Relaxed structures from a DFT study of an adlayer of N(CH3)2 on Ru/Si-terminated CsCl-type RuSi(110)

They can include metastable forms and reference structures, such as a clean host or a free molecule. Learned potentials proposed many of the starting structures, and made any amorphous part.

A slab (C8H24N4Ru32Si32), relaxed in rev-vdW-DF2 with the first 32 atoms held:
100
Lattice="10.1525 0 0 -3.3842 9.5719 0 0 0 25" pbc="T T F"
Ru 0.846 1.196 6
Si 3.384 1.196 6
Ru 5.922 1.196 6
Si 8.46 1.196 6
Si 0 3.59 6
Ru 2.538 3.59 6
Si 5.076 3.59 6
Ru 7.614 3.59 6
Ru -0.846 5.982 6
Si 1.692 5.982 6
Ru 4.23 5.982 6
Si 6.768 5.982 6
Si -1.692 8.375 6
Ru 0.846 8.375 6
Si 3.384 8.375 6
Ru 5.922 8.375 6
Si 0 0 8.072
Ru 2.538 0 8.072
Si 5.076 0 8.072
Ru 7.614 0 8.072
Ru -0.846 2.393 8.072
Si 1.692 2.393 8.072
Ru 4.23 2.393 8.072
Si 6.768 2.393 8.072
Si -1.692 4.786 8.072
Ru 0.846 4.786 8.072
Si 3.384 4.786 8.072
Ru 5.922 4.786 8.072
Ru -2.538 7.179 8.072
Si 0 7.179 8.072
Ru 2.538 7.179 8.072
Si 5.076 7.179 8.072
Ru 0.855 1.158 10.07
Ru 5.962 1.201 10.069
Ru 2.499 3.583 10.123
Ru 7.608 3.629 10.123
Ru 4.24 5.944 10.07
Ru -0.806 5.987 10.069
Ru 0.84 8.415 10.124
Ru 5.883 8.369 10.123
Si 3.396 1.21 10.189
Si 8.446 1.167 10.168
Si -0.009 3.574 10.189
Si 5.1 3.613 10.168
Si 1.678 5.953 10.168
Si 6.78 5.996 10.189
Si -1.669 8.399 10.167
Si 3.375 8.36 10.189
Si 0.045 0.032 12.12
Si 6.754 2.34 12.12
Ru 9.269 2.321 12.101
Ru 4.286 2.453 12.101
Si 3.429 4.817 12.12
Si -0.014 7.126 12.12
Ru 2.501 7.107 12.102
Ru -2.482 7.239 12.101
Ru 2.544 0.167 12.228
Ru 0.691 4.725 12.228
Ru 5.929 4.953 12.228
Ru 4.075 9.511 12.228
Si 1.772 2.504 12.534
Si 8.382 4.675 12.534
Si 5.156 7.291 12.535
Si 1.613 9.461 12.535
N 1.336 3.505 14.085
N 7.293 4.753 14.086
N 4.72 8.292 14.086
N 0.524 9.538 14.086
H 4.295 2.066 14.269
H -0.514 2.437 14.268
H 7.683 6.853 14.268
H 2.87 7.224 14.269
H 7.057 2.678 14.521
H 3.213 4.42 14.52
H 0.288 7.463 14.52
H 6.597 9.206 14.52
C 4.037 1.184 14.896
C 0.23 2.976 14.895
C 7.424 5.971 14.895
C 3.614 7.763 14.896
C 6.984 3.657 15.014
C 2.265 4.162 15.014
C 0.214 8.442 15.014
C 5.65 8.949 15.014
H 8.581 0.306 15.405
H 3.087 1.404 15.412
H -0.295 3.798 15.411
H 5.956 3.775 15.404
H 1.812 5.091 15.405
H 6.474 6.192 15.412
H -0.813 8.559 15.405
H 3.089 8.586 15.411
H 4.839 1.066 15.654
H 0.61 2.26 15.653
H -1.926 5.853 15.652
H 3.993 7.048 15.654
H 2.49 3.5 15.872
H 7.682 3.667 15.873
H 5.874 8.287 15.873
H 0.914 8.451 15.873

A slab (C8H24N4Ru32Si32), relaxed in rev-vdW-DF2 with the first 32 atoms held:
100
Lattice="10.1525 0 0 -3.3842 9.5719 0 0 0 25" pbc="T T F"
Ru 0.846 1.196 6
Si 3.384 1.196 6
Ru 5.922 1.196 6
Si 8.46 1.196 6
Si 0 3.59 6
Ru 2.538 3.59 6
Si 5.076 3.59 6
Ru 7.614 3.59 6
Ru -0.846 5.982 6
Si 1.692 5.982 6
Ru 4.23 5.982 6
Si 6.768 5.982 6
Si -1.692 8.375 6
Ru 0.846 8.375 6
Si 3.384 8.375 6
Ru 5.922 8.375 6
Si 0 0 8.072
Ru 2.538 0 8.072
Si 5.076 0 8.072
Ru 7.614 0 8.072
Ru -0.846 2.393 8.072
Si 1.692 2.393 8.072
Ru 4.23 2.393 8.072
Si 6.768 2.393 8.072
Si -1.692 4.786 8.072
Ru 0.846 4.786 8.072
Si 3.384 4.786 8.072
Ru 5.922 4.786 8.072
Ru -2.538 7.179 8.072
Si 0 7.179 8.072
Ru 2.538 7.179 8.072
Si 5.076 7.179 8.072
Ru 0.817 1.189 10.077
Ru 5.96 1.187 10.107
Ru 2.56 3.557 10.107
Ru 7.612 3.619 10.077
Ru -0.808 5.973 10.107
Ru 4.201 5.975 10.076
Ru 5.944 8.343 10.107
Ru 0.844 8.405 10.077
Si 3.398 1.232 10.187
Si 8.431 1.172 10.187
Si -0.006 3.543 10.171
Si 5.118 3.611 10.171
Si 1.663 5.958 10.187
Si 6.782 6.018 10.186
Si 3.378 8.329 10.171
Si -1.65 8.397 10.171
Si 5.023 0.012 12.102
Si 10.124 0.047 12.102
Ru 2.534 0.167 12.142
Ru 9.148 2.342 12.142
Si 3.355 4.833 12.103
Si 8.407 4.798 12.102
Ru 5.918 4.952 12.141
Ru 2.38 7.128 12.142
Ru 4.358 2.533 12.198
Ru 0.757 4.619 12.197
Ru -2.41 7.318 12.198
Ru 4.142 9.406 12.197
Si 6.766 2.113 12.616
Si 1.956 2.489 12.618
Si -0.002 6.897 12.617
Si 5.34 7.275 12.616
N 5.693 2.438 14.116
N 1.29 3.393 14.116
N -1.076 7.224 14.116
N 4.675 8.178 14.116
H -0.553 2.276 14.196
H 6.134 4.546 14.196
H 2.833 7.061 14.198
H -0.632 9.331 14.196
H 5.337 0.406 14.581
H 3.087 4.405 14.583
H -1.44 5.193 14.58
H 6.471 9.194 14.581
C 0.195 2.768 14.864
C 5.917 3.678 14.863
C 3.582 7.553 14.864
C -0.85 8.463 14.864
C 5.398 1.379 15.084
C 2.188 4.025 15.085
C -1.373 6.165 15.084
C 5.575 8.811 15.084
H 0.586 1.979 15.539
H -0.345 3.514 15.471
H 6.792 3.571 15.539
H 5.035 3.94 15.471
H 3.974 6.763 15.538
H 3.042 8.298 15.473
H 0.024 8.355 15.54
H -1.732 8.726 15.471
H 8.449 0.082 15.584
H 4.433 1.578 15.584
H 1.679 4.87 15.581
H 7.816 6.368 15.586
H 6.192 1.327 15.858
H 2.499 3.296 15.862
H -0.579 6.11 15.856
H 5.889 8.081 15.858

A slab (C8H24N4Ru32Si32), relaxed in rev-vdW-DF2 with the first 32 atoms held:
100
Lattice="10.1525 0 0 -3.3842 9.5719 0 0 0 25" pbc="T T F"
Ru 0.846 1.196 6
Si 3.384 1.196 6
Ru 5.922 1.196 6
Si 8.46 1.196 6
Si 0 3.59 6
Ru 2.538 3.59 6
Si 5.076 3.59 6
Ru 7.614 3.59 6
Ru -0.846 5.982 6
Si 1.692 5.982 6
Ru 4.23 5.982 6
Si 6.768 5.982 6
Si -1.692 8.375 6
Ru 0.846 8.375 6
Si 3.384 8.375 6
Ru 5.922 8.375 6
Si 0 0 8.072
Ru 2.538 0 8.072
Si 5.076 0 8.072
Ru 7.614 0 8.072
Ru -0.846 2.393 8.072
Si 1.692 2.393 8.072
Ru 4.23 2.393 8.072
Si 6.768 2.393 8.072
Si -1.692 4.786 8.072
Ru 0.846 4.786 8.072
Si 3.384 4.786 8.072
Ru 5.922 4.786 8.072
Ru -2.538 7.179 8.072
Si 0 7.179 8.072
Ru 2.538 7.179 8.072
Si 5.076 7.179 8.072
Ru 0.818 1.189 10.076
Ru 5.961 1.187 10.107
Ru 2.56 3.557 10.107
Ru 7.613 3.619 10.077
Ru -0.808 5.973 10.107
Ru 4.202 5.975 10.076
Ru 5.945 8.343 10.107
Ru 0.844 8.405 10.076
Si 3.399 1.232 10.186
Si 8.432 1.172 10.187
Si -0.006 3.543 10.171
Si 5.119 3.611 10.171
Si 1.663 5.958 10.186
Si 6.783 6.018 10.186
Si 3.379 8.329 10.171
Si -1.65 8.397 10.171
Si 5.025 0.011 12.102
Si 10.126 0.046 12.102
Ru 2.535 0.167 12.142
Ru 9.149 2.341 12.142
Si 3.357 4.832 12.102
Si 8.409 4.797 12.102
Ru 5.919 4.953 12.142
Ru 2.38 7.128 12.142
Ru 4.36 2.532 12.197
Ru 0.759 4.618 12.198
Ru -2.408 7.318 12.198
Ru 4.143 9.404 12.198
Si 6.768 2.11 12.617
Si 1.96 2.489 12.617
Si -0.001 6.896 12.617
Si 5.344 7.275 12.617
N 5.693 2.435 14.116
N 1.295 3.394 14.116
N -1.075 7.222 14.116
N 4.679 8.18 14.116
H -0.54 2.271 14.196
H 6.14 4.541 14.195
H 2.842 7.057 14.195
H -0.626 9.327 14.195
H 5.331 0.403 14.579
H 3.091 4.413 14.579
H -1.437 5.19 14.58
H 6.475 9.197 14.579
C 0.204 2.766 14.864
C 5.922 3.674 14.864
C 3.587 7.552 14.864
C -0.845 8.46 14.864
C 5.398 1.375 15.083
C 2.196 4.027 15.083
C -1.37 6.162 15.083
C 5.58 8.811 15.083
H 0.599 1.979 15.54
H -0.339 3.509 15.471
H 6.797 3.565 15.538
H 5.041 3.938 15.472
H 3.981 6.764 15.539
H 3.044 8.295 15.471
H 0.029 8.35 15.539
H -1.726 8.725 15.472
H 8.454 0.081 15.585
H 4.434 1.576 15.586
H 1.685 4.869 15.585
H 7.819 6.364 15.587
H 6.193 1.319 15.855
H 2.514 3.297 15.855
H -0.575 6.106 15.855
H 5.897 8.081 15.855

A slab (C8H24N4Ru32Si32), relaxed in rev-vdW-DF2 with the first 32 atoms held:
100
Lattice="10.1525 0 0 -3.3842 9.5719 0 0 0 25" pbc="T T F"
Ru 0.846 1.196 6
Si 3.384 1.196 6
Ru 5.922 1.196 6
Si 8.46 1.196 6
Si 0 3.59 6
Ru 2.538 3.59 6
Si 5.076 3.59 6
Ru 7.614 3.59 6
Ru -0.846 5.982 6
Si 1.692 5.982 6
Ru 4.23 5.982 6
Si 6.768 5.982 6
Si -1.692 8.375 6
Ru 0.846 8.375 6
Si 3.384 8.375 6
Ru 5.922 8.375 6
Si 0 0 8.072
Ru 2.538 0 8.072
Si 5.076 0 8.072
Ru 7.614 0 8.072
Ru -0.846 2.393 8.072
Si 1.692 2.393 8.072
Ru 4.23 2.393 8.072
Si 6.768 2.393 8.072
Si -1.692 4.786 8.072
Ru 0.846 4.786 8.072
Si 3.384 4.786 8.072
Ru 5.922 4.786 8.072
Ru -2.538 7.179 8.072
Si 0 7.179 8.072
Ru 2.538 7.179 8.072
Si 5.076 7.179 8.072
Ru 0.857 1.168 10.049
Ru 7.626 3.561 10.049
Ru 4.242 5.954 10.049
Ru 0.857 8.347 10.049
Ru 5.912 1.207 10.094
Ru 2.527 3.6 10.094
Ru -0.857 5.993 10.094
Ru 5.912 8.386 10.094
Si 3.376 1.189 10.206
Si 8.449 1.177 10.181
Si -0.008 3.582 10.206
Si 5.065 3.57 10.181
Si 1.681 5.963 10.181
Si 6.76 5.975 10.206
Si -1.703 8.356 10.181
Si 3.376 8.368 10.206
Si 0.059 0.048 12.137
Ru -0.778 2.319 12.113
Si 6.827 2.441 12.136
Ru 5.99 4.712 12.113
Si 3.443 4.834 12.136
Ru 2.605 7.105 12.113
Si 0.059 7.227 12.136
Ru -0.779 9.498 12.113
Ru 7.46 0.022 12.207
Ru 4.076 2.415 12.207
Ru 0.692 4.808 12.207
Ru 7.46 7.201 12.207
Si 5.101 0.232 12.687
Si 1.716 2.625 12.687
Si -1.668 5.019 12.687
Si 5.101 7.412 12.686
N 4.645 1.237 14.205
N 1.261 3.631 14.205
N -2.123 6.024 14.205
N 4.646 8.416 14.205
H 2.792 0.193 14.36
H -0.593 2.59 14.361
H 6.175 4.983 14.36
H 2.791 7.375 14.359
H 6.541 2.103 14.606
H 3.157 4.498 14.605
H -0.228 6.891 14.606
H 6.541 9.282 14.606
C 3.508 0.753 14.998
C 0.124 3.147 14.999
C 6.893 5.539 14.999
C 3.509 7.931 14.998
C 5.591 1.892 15.114
C 2.206 4.285 15.115
C -1.178 6.678 15.115
C 5.59 9.071 15.115
H 8.555 0.451 15.484
H 2.965 1.588 15.472
H 5.171 2.844 15.483
H -0.417 3.981 15.475
H 1.785 5.236 15.486
H 6.352 6.374 15.476
H -1.599 7.63 15.486
H 2.968 8.766 15.475
H 3.858 0.063 15.793
H 0.474 2.455 15.792
H 7.243 4.846 15.791
H 3.859 7.239 15.791
H 5.798 1.247 15.991
H 2.416 3.638 15.99
H -0.969 6.032 15.991
H 5.798 8.425 15.991

A slab (C10H30N5Ru32Si32), relaxed in rev-vdW-DF2 with the first 32 atoms held:
109
Lattice="10.1525 0 0 -3.3842 9.5719 0 0 0 25" pbc="T T F"
Ru 0.846 1.196 6
Si 3.384 1.196 6
Ru 5.922 1.196 6
Si 8.46 1.196 6
Si 0 3.59 6
Ru 2.538 3.59 6
Si 5.076 3.59 6
Ru 7.614 3.59 6
Ru -0.846 5.982 6
Si 1.692 5.982 6
Ru 4.23 5.982 6
Si 6.768 5.982 6
Si -1.692 8.375 6
Ru 0.846 8.375 6
Si 3.384 8.375 6
Ru 5.922 8.375 6
Si 0 0 8.072
Ru 2.538 0 8.072
Si 5.076 0 8.072
Ru 7.614 0 8.072
Ru -0.846 2.393 8.072
Si 1.692 2.393 8.072
Ru 4.23 2.393 8.072
Si 6.768 2.393 8.072
Si -1.692 4.786 8.072
Ru 0.846 4.786 8.072
Si 3.384 4.786 8.072
Ru 5.922 4.786 8.072
Ru -2.538 7.179 8.072
Si 0 7.179 8.072
Ru 2.538 7.179 8.072
Si 5.076 7.179 8.072
Ru 0.83 1.239 10.044
Ru 5.95 1.196 10.004
Ru 5.929 8.324 10.048
Ru 0.793 8.351 10.032
Ru 2.516 3.605 10.115
Ru 7.64 3.607 10.088
Ru 4.24 5.947 10.092
Ru -0.835 5.972 10.137
Si 3.398 1.135 10.188
Si 5.08 3.531 10.2
Si -0.021 3.568 10.225
Si 6.758 5.949 10.231
Si 1.699 5.992 10.198
Si -1.741 8.371 10.24
Si 3.359 8.417 10.183
Si 8.461 1.182 10.263
Ru 4.263 2.226 12.111
Si 1.678 2.369 12.148
Si -1.685 4.772 12.128
Si 3.383 4.795 12.146
Si 5.068 7.175 12.112
Ru 2.503 7.295 12.101
Ru 2.383 0.018 12.164
Ru 9.197 2.409 12.23
Ru 5.816 4.715 12.194
Ru 7.635 7.096 12.232
Si 0.037 7.303 12.171
Ru 4.301 9.507 12.16
Ru 0.919 4.808 12.296
Si 6.71 2.413 12.677
Si 1.561 9.496 13.071
Si 6.734 9.515 13.088
N 6.46 3.574 14.151
N -0.44 1.343 14.275
N 0.991 4.997 14.34
N 6.969 8.05 14.273
H 4.502 2.875 14.498
H 8.529 3.923 14.484
H -0.832 5.993 14.547
H 4.934 7.463 14.484
H 7.875 0.323 14.551
H 1.501 2.102 14.61
H 2.704 3.849 14.721
H -1.213 8.681 14.687
H 3.081 7.96 14.922
N 1.562 9.402 14.854
C 5.311 3.387 15.04
C 7.557 4.123 14.958
C 0.146 5.933 15.034
H 0.561 6.962 15.03
C 5.878 7.431 15.041
C 8.561 0.976 15.118
C 0.538 2.017 15.132
C 2.188 4.739 15.102
H 7.451 5.207 15.086
H 2.913 5.582 15.054
H 3.314 1.117 15.174
C -2.082 8.274 15.221
H 6.1 6.379 15.269
H 7.995 1.854 15.447
H 0.199 3.034 15.379
H 4.935 4.358 15.407
C 2.475 8.567 15.609
C 4.021 0.501 15.745
H -1.795 7.335 15.716
H 5.605 2.776 15.912
H 8.908 0.441 16.021
H 7.56 3.669 15.966
H 5.731 7.962 15.999
H -2.394 8.977 16.015
H 0.699 1.45 16.067
H 0.009 5.635 16.098
H 1.947 4.577 16.175
H 3.15 9.173 16.246
H 1.929 7.881 16.286
H 0.06 9.336 16.337
H 4.549 1.141 16.476

A slab (C10H30N5Ru32Si32), relaxed in rev-vdW-DF2 with the first 32 atoms held:
109
Lattice="10.1525 0 0 -3.3842 9.5719 0 0 0 25" pbc="T T F"
Ru 0.846 1.196 6
Si 3.384 1.196 6
Ru 5.922 1.196 6
Si 8.46 1.196 6
Si 0 3.59 6
Ru 2.538 3.59 6
Si 5.076 3.59 6
Ru 7.614 3.59 6
Ru -0.846 5.982 6
Si 1.692 5.982 6
Ru 4.23 5.982 6
Si 6.768 5.982 6
Si -1.692 8.375 6
Ru 0.846 8.375 6
Si 3.384 8.375 6
Ru 5.922 8.375 6
Si 0 0 8.072
Ru 2.538 0 8.072
Si 5.076 0 8.072
Ru 7.614 0 8.072
Ru -0.846 2.393 8.072
Si 1.692 2.393 8.072
Ru 4.23 2.393 8.072
Si 6.768 2.393 8.072
Si -1.692 4.786 8.072
Ru 0.846 4.786 8.072
Si 3.384 4.786 8.072
Ru 5.922 4.786 8.072
Ru -2.538 7.179 8.072
Si 0 7.179 8.072
Ru 2.538 7.179 8.072
Si 5.076 7.179 8.072
Ru 5.928 1.208 10.034
Ru 2.508 3.578 10.036
Ru 7.634 3.553 10.043
Ru -0.872 6.026 10.047
Ru 4.257 6 10.033
Ru 0.844 8.354 10.03
Ru 0.846 1.223 10.062
Ru 5.922 8.353 10.051
Si 3.414 1.191 10.188
Si 8.503 1.16 10.233
Si -0.035 3.593 10.243
Si 5.047 3.624 10.194
Si 1.716 5.954 10.192
Si 6.805 5.99 10.242
Si -1.732 8.418 10.234
Si 3.356 8.389 10.199
Ru 2.632 0.021 12.14
Si 6.737 2.36 12.074
Ru 4.214 2.46 12.138
Ru 6.012 4.747 12.134
Ru 0.755 4.834 12.149
Ru 2.556 7.101 12.138
Si 0.024 7.213 12.107
Ru -0.795 2.32 12.224
Si 1.722 2.44 12.194
Si 5.045 7.146 12.178
Ru 7.543 7.28 12.227
Ru 4.198 9.549 12.151
Si 1.735 9.554 12.836
Si 0.07 0.046 12.951
Si -1.689 4.787 13.017
Si 3.292 4.722 13.053
N 8.693 3.329 14.187
N -2.04 6.215 14.19
H 6.646 2.83 14.406
H 6.192 5.368 14.437
H -0.1 7.016 14.539
N 5.254 0.006 14.608
H 2.376 0.203 14.611
H 0.518 3.936 14.587
N 0.279 0.088 14.73
H 2.829 7.722 14.747
H 4.232 1.813 14.791
N 3.289 4.756 14.834
C 7.594 2.727 14.95
H 1.497 5.827 15.044
C 6.916 5.971 15.011
H 7.768 1.656 15.113
C -0.328 3.472 15.111
H 5.094 3.726 15.09
C -1.04 6.824 15.072
H 5.098 9.061 15.19
C 1.55 0.494 15.292
H 6.423 6.917 15.274
C 4.728 1.064 15.428
H 1.65 1.587 15.447
C 2.375 8.485 15.399
H -0.016 2.486 15.474
H -1.422 7.775 15.455
C 4.31 4.194 15.687
C 2.262 5.347 15.663
C 6.014 9.393 15.703
H 7.486 3.229 15.931
H 7.182 5.435 15.942
H -0.828 6.164 15.934
H 5.525 1.556 16.018
H -0.613 4.087 15.986
H 1.562 8.02 15.992
H 3.142 8.83 16.122
H 3.988 0.676 16.157
H 1.717 0.008 16.272
H 9.146 0.704 16.324
H 1.78 4.578 16.299
H 4.765 4.98 16.324
H 3.882 3.435 16.373
H 2.699 6.096 16.351
H 6.324 8.597 16.411

A slab (C10H30N5Ru32Si32), relaxed in rev-vdW-DF2 with the first 32 atoms held:
109
Lattice="10.1525 0 0 -3.3842 9.5719 0 0 0 25" pbc="T T F"
Ru 0.846 1.196 6
Si 3.384 1.196 6
Ru 5.922 1.196 6
Si 8.46 1.196 6
Si 0 3.59 6
Ru 2.538 3.59 6
Si 5.076 3.59 6
Ru 7.614 3.59 6
Ru -0.846 5.982 6
Si 1.692 5.982 6
Ru 4.23 5.982 6
Si 6.768 5.982 6
Si -1.692 8.375 6
Ru 0.846 8.375 6
Si 3.384 8.375 6
Ru 5.922 8.375 6
Si 0 0 8.072
Ru 2.538 0 8.072
Si 5.076 0 8.072
Ru 7.614 0 8.072
Ru -0.846 2.393 8.072
Si 1.692 2.393 8.072
Ru 4.23 2.393 8.072
Si 6.768 2.393 8.072
Si -1.692 4.786 8.072
Ru 0.846 4.786 8.072
Si 3.384 4.786 8.072
Ru 5.922 4.786 8.072
Ru -2.538 7.179 8.072
Si 0 7.179 8.072
Ru 2.538 7.179 8.072
Si 5.076 7.179 8.072
Ru 0.818 1.237 10.037
Ru 5.965 1.197 10.011
Ru 0.821 8.374 10.045
Ru 2.551 3.563 10.061
Ru 7.656 3.625 10.089
Ru -0.83 5.998 10.133
Ru 4.193 5.974 10.134
Ru 5.902 8.32 10.069
Si 3.402 1.153 10.17
Si 5.124 3.532 10.18
Si -0.002 3.582 10.227
Si 1.7 6.022 10.21
Si 6.767 5.968 10.236
Si -1.763 8.405 10.231
Si 3.343 8.404 10.245
Si 8.459 1.182 10.276
Ru 4.316 2.209 12.104
Si 1.69 2.421 12.146
Si 3.468 4.552 12.082
Si -1.617 4.805 12.138
Si 4.995 7.171 12.136
Si -0.085 7.395 12.098
Ru 2.378 0.089 12.158
Ru 9.211 2.424 12.232
Ru 5.852 4.743 12.189
Ru 1.055 4.813 12.196
Ru 7.623 7.129 12.232
Ru 4.269 9.511 12.202
Ru 2.317 7.259 12.312
Si 6.755 2.482 12.707
Si 1.56 9.512 13.145
Si -3.377 9.567 13.094
N 1.65 5.91 14.02
N 6.511 3.648 14.184
N -0.376 1.425 14.269
H -0.357 6.528 14.326
N 6.949 8.091 14.283
H 3.645 5.262 14.356
H 8.581 4.029 14.484
H 4.896 7.559 14.478
H 7.937 0.432 14.574
H 1.544 2.287 14.558
H 4.544 2.974 14.573
H -1.223 8.67 14.708
C 2.709 5.417 14.906
C 0.53 6.243 14.903
N 1.536 9.565 14.931
C 7.613 4.236 14.962
H 7.506 5.326 15.047
C 5.838 7.492 15.038
H 3.169 1.135 15.088
C 8.641 1.072 15.134
C 0.598 2.145 15.097
C 5.404 3.4 15.111
H 6.03 6.43 15.249
C -2.095 8.259 15.231
H 3.217 8.341 15.169
H 0.211 3.141 15.37
H 2.417 4.458 15.381
H 8.092 1.958 15.475
H 0.259 5.361 15.52
H 5.092 4.333 15.61
H 0.782 7.066 15.593
C 3.897 0.628 15.734
H 2.907 6.141 15.72
H -1.82 7.293 15.686
C 2.522 8.932 15.777
H 5.729 2.692 15.895
H 8.994 0.527 16.029
H 0.807 1.588 16.03
H 7.631 3.815 15.985
H 5.702 8.012 16.004
H -2.388 8.938 16.056
H 6.481 0.109 16.36
H 4.325 1.364 16.441
H -0.023 9.453 16.353
H 2.049 8.26 16.521

A slab (C10H30N5Ru32Si32), relaxed in rev-vdW-DF2 with the first 32 atoms held:
109
Lattice="10.1525 0 0 -3.3842 9.5719 0 0 0 25" pbc="T T F"
Ru 0.846 1.196 6
Si 3.384 1.196 6
Ru 5.922 1.196 6
Si 8.46 1.196 6
Si 0 3.59 6
Ru 2.538 3.59 6
Si 5.076 3.59 6
Ru 7.614 3.59 6
Ru -0.846 5.982 6
Si 1.692 5.982 6
Ru 4.23 5.982 6
Si 6.768 5.982 6
Si -1.692 8.375 6
Ru 0.846 8.375 6
Si 3.384 8.375 6
Ru 5.922 8.375 6
Si 0 0 8.072
Ru 2.538 0 8.072
Si 5.076 0 8.072
Ru 7.614 0 8.072
Ru -0.846 2.393 8.072
Si 1.692 2.393 8.072
Ru 4.23 2.393 8.072
Si 6.768 2.393 8.072
Si -1.692 4.786 8.072
Ru 0.846 4.786 8.072
Si 3.384 4.786 8.072
Ru 5.922 4.786 8.072
Ru -2.538 7.179 8.072
Si 0 7.179 8.072
Ru 2.538 7.179 8.072
Si 5.076 7.179 8.072
Ru 7.622 3.592 10.002
Ru 4.236 5.962 10.035
Ru 5.928 1.14 10.052
Ru 0.844 1.191 10.144
Ru 2.513 3.581 10.076
Si 5.109 3.554 10.142
Ru -0.819 6.008 10.071
Ru 0.8 8.416 10.14
Ru 5.948 8.37 10.106
Si 3.36 1.21 10.216
Si -0.053 3.563 10.207
Si 1.678 5.941 10.153
Si 6.781 5.97 10.179
Si -1.704 8.378 10.246
Si 3.405 8.351 10.166
Si 8.398 1.2 10.26
Si 10.129 0.063 12.141
Ru 4.271 2.448 12.104
Ru 5.937 4.726 12.069
Si 3.436 4.824 12.117
Si 0.005 7.128 12.119
Ru 2.549 7.095 12.06
Si 5.102 0.113 12.152
Ru 9.091 2.436 12.2
Ru 0.722 4.719 12.166
Ru 7.572 7.122 12.182
Ru 4.167 9.458 12.219
Ru 2.54 0.051 12.361
Si 1.85 2.523 12.55
Si 5.111 7.141 12.539
Si 8.425 4.856 12.64
Si 6.644 2.224 13.062
N 1.282 3.551 14.057
N 4.778 8.04 14.134
H -0.432 2.287 14.18
N 8.082 5.792 14.21
H 2.854 7.17 14.315
H 6.107 5.02 14.394
N -0.592 9.41 14.397
H 1.031 8.089 14.469
H 6.833 8.37 14.519
H 3.085 4.56 14.553
H -0.093 6.412 14.601
H 4.379 2.793 14.653
N 6.386 2.227 14.828
C 0.104 3.067 14.78
H 4.843 0.176 14.888
H 0.995 0.737 14.951
H -0.603 3.873 15.008
C 2.139 4.256 15.018
C 6.943 5.365 15.028
C 3.645 7.61 14.955
C 5.859 8.501 15.012
C 0.654 8.988 14.98
C -1.056 6.324 15.118
H 8.286 1.541 15.349
H 5.735 9.555 15.282
C 1.984 0.533 15.363
C 5.144 2.654 15.436
H 1.629 5.162 15.387
H -1.355 7.318 15.484
H 3.211 8.455 15.512
H 2.433 1.498 15.683
H 0.392 2.581 15.73
H 7.244 4.533 15.689
H 6.588 6.189 15.662
H 3.963 6.832 15.679
C 7.348 1.833 15.826
H 2.364 3.606 15.886
H 5.252 3.605 16.001
H -0.924 5.656 15.993
H 5.861 7.925 15.954
H 0.538 8.752 16.059
H 4.771 1.896 16.152
H -1.525 9.5 16.29
H 6.985 0.974 16.429
H 7.566 2.653 16.544

A slab (C12H36N6Ru32Si32), relaxed in rev-vdW-DF2 with the first 32 atoms held:
118
Lattice="10.1525 0 0 -3.3842 9.5719 0 0 0 25" pbc="T T F"
Ru 0.846 1.196 6
Si 3.384 1.196 6
Ru 5.922 1.196 6
Si 8.46 1.196 6
Si 0 3.59 6
Ru 2.538 3.59 6
Si 5.076 3.59 6
Ru 7.614 3.59 6
Ru -0.846 5.982 6
Si 1.692 5.982 6
Ru 4.23 5.982 6
Si 6.768 5.982 6
Si -1.692 8.375 6
Ru 0.846 8.375 6
Si 3.384 8.375 6
Ru 5.922 8.375 6
Si 0 0 8.072
Ru 2.538 0 8.072
Si 5.076 0 8.072
Ru 7.614 0 8.072
Ru -0.846 2.393 8.072
Si 1.692 2.393 8.072
Ru 4.23 2.393 8.072
Si 6.768 2.393 8.072
Si -1.692 4.786 8.072
Ru 0.846 4.786 8.072
Si 3.384 4.786 8.072
Ru 5.922 4.786 8.072
Ru -2.538 7.179 8.072
Si 0 7.179 8.072
Ru 2.538 7.179 8.072
Si 5.076 7.179 8.072
Ru 5.931 1.21 10.028
Ru 7.644 3.541 10.036
Ru 2.51 3.595 10.018
Ru 4.26 5.999 10.029
Ru 0.819 8.357 10.034
Ru 0.87 1.209 10.053
Ru -0.881 6.027 10.055
Ru 5.92 8.364 10.066
Si 3.445 1.189 10.203
Si -0.052 3.587 10.242
Si 5.069 3.643 10.175
Si 1.704 5.952 10.2
Si 6.822 6.017 10.25
Si 3.327 8.38 10.201
Si 8.518 1.159 10.268
Si -1.729 8.425 10.32
Si 1.691 2.458 12.026
Si 6.754 2.383 12.08
Ru 4.249 2.538 12.112
Ru 0.686 4.826 12.144
Ru 6.068 4.776 12.139
Ru 2.58 7.038 12.139
Si 5.078 7.113 12.136
Si 0.008 7.209 12.12
Ru 4.09 9.567 12.144
Ru 2.724 0.047 12.199
Ru -0.753 2.24 12.273
Ru -2.589 7.332 12.296
Si 5.137 0.162 12.893
Si 3.61 4.895 13.038
Si 8.433 4.751 13.088
Si 0.219 0.223 13.455
N 1.912 0.57 14.213
N 8.729 3.229 14.191
H 4.571 8.436 14.172
H 1.993 2.693 14.333
H 6.718 2.648 14.401
N -1.924 6.071 14.381
H 2.337 7.404 14.356
H 3.521 1.882 14.569
H 0.508 3.901 14.643
H 6.156 5.809 14.65
H 0.113 6.476 14.682
N 2.035 9.469 14.666
C 2.447 1.807 14.777
N 3.539 4.799 14.825
H -1.688 8.184 14.781
C 7.666 2.574 14.944
H -0.022 8.786 14.861
H 1.615 5.57 15.027
N 6.245 9.387 15.048
H 7.904 1.514 15.086
H 0.145 2.234 15.148
C -0.258 3.243 15.069
H 5.384 3.847 15.066
C -1.061 9.028 15.057
C 7.056 5.984 15.249
C 2.138 8.126 15.178
C 5.007 8.675 15.159
C -0.775 6.24 15.275
H 5.251 1.851 15.42
C 2.417 5.173 15.649
C 4.548 4.207 15.67
H 5.11 7.721 15.715
H 1.224 7.81 15.711
H 4.276 9.291 15.701
C 5.303 0.822 15.77
H 6.941 6.933 15.796
H 2.292 1.841 15.875
H 7.539 3.054 15.935
H -0.595 5.329 15.853
H 2.954 8.022 15.908
H 7.176 5.18 16
H -0.949 7.026 16.021
H -0.527 3.564 16.094
H -1.172 9.249 16.133
H 2.028 4.298 16.21
H 4.127 3.372 16.264
C 10 0.217 16.394
H 4.399 0.619 16.381
H 0.713 0.879 16.43
H 4.932 4.946 16.402
H 2.705 5.927 16.408
H 6.169 0.733 16.456
H 9.158 0.755 16.878
H 6.832 8.905 17.032
